Relaxed structures: Si0.625Ge0.375/Si0.5Ge0.5 on Ge(001)

Each layer is strained to the substrate's lattice, and an alloy is one quasirandom cell.

A superlattice of the two layers (Ge38Si58), relaxed in r2SCAN:
96
Lattice="7.9903 0 0 0 7.9903 0 0 0 32.5367" pbc="T T T"
Si 0.003 0.006 0.702
Ge 3.992 0.006 0.673
Si 0.031 3.99 0.692
Ge 3.963 3.99 0.662
Si 1.972 0.009 2.036
Si 6.018 0.019 2.026
Ge 6.019 3.974 2.03
Si 1.972 3.986 2.052
Si 1.984 1.989 3.375
Si 6.006 1.97 3.385
Si 1.985 6 3.353
Ge 6.005 6.02 3.401
Si 0.001 1.987 4.726
Si 3.994 1.986 4.668
Si 0.042 6 4.737
Si 3.954 6.001 4.688
Si 0.03 3.997 6.036
Ge 3.963 3.99 6.026
Ge 3.986 0.002 6.057
Si 0.008 7.986 6.065
Si 1.97 0.025 7.403
Si 1.97 3.97 7.403
Ge 6.02 4.028 7.4
Si 6.019 7.959 7.4
Si 1.98 1.991 8.725
Ge 2.008 5.999 8.749
Ge 6.011 1.969 8.754
Si 5.983 6.021 8.778
Ge 3.956 1.987 10.097
Si 4.013 6.005 10.105
Ge 0.042 1.988 10.162
Ge 7.971 6.005 10.168
Si 0.03 3.994 11.508
Ge 3.965 4.02 11.475
Ge 3.985 7.967 11.518
Si 0.01 0.004 11.55
Ge 6.016 3.965 12.843
Si 6.015 0.029 12.861
Si 1.975 4.007 12.863
Si 1.975 7.979 12.891
Si 1.993 2.006 14.182
Si 5.996 1.979 14.22
Si 1.987 5.984 14.213
Ge 6.004 6.013 14.214
Si 0.011 2.018 15.528
Si 3.983 2.018 15.51
Si 3.973 5.972 15.534
Si 0.023 5.973 15.563
Ge 0.011 0.007 16.902
Ge 3.984 0.005 16.875
Si 0.004 3.988 16.877
Si 3.991 3.99 16.853
Si 5.983 0.024 18.241
Si 2.007 4.012 18.189
Si 5.983 3.97 18.18
Si 2.007 7.974 18.262
Si 5.965 2.014 19.548
Ge 2.025 2.016 19.573
Si 2.024 5.974 19.55
Ge 5.966 5.976 19.554
Si 4.029 2.03 20.922
Ge 7.954 2.03 20.934
Ge 0.032 5.96 20.93
Si 3.966 5.961 20.917
Ge 7.989 -0.001 22.323
Si 3.997 3.996 22.256
Si 7.989 3.996 22.318
Ge 3.997 7.989 22.256
Ge 2.015 3.963 23.65
Ge 2.018 0.031 23.713
Ge 5.976 4.029 23.651
Ge 5.973 7.958 23.715
Si 2.031 2.017 25.076
Ge 5.961 2.018 25.075
Ge 2.03 5.973 25.076
Si 5.96 5.973 25.076
Ge 0.032 2.032 26.438
Si 3.967 2.032 26.441
Si 4.026 5.958 26.439
Ge 7.957 5.958 26.437
Si 0 3.996 27.838
Si 3.996 3.996 27.791
Ge 3.999 7.989 27.777
Ge 7.987 7.989 27.828
Si 2.009 4.029 29.129
Si 5.982 3.965 29.132
Si 5.98 0.03 29.17
Si 2.011 7.957 29.154
Ge 2.024 1.998 30.466
Si 5.968 2.005 30.495
Si 2.023 5.992 30.488
Ge 5.967 5.985 30.488
Si 4.009 1.999 31.834
Si 3.968 5.993 31.845
Ge 7.975 1.999 31.864
Ge 0.03 5.993 31.875
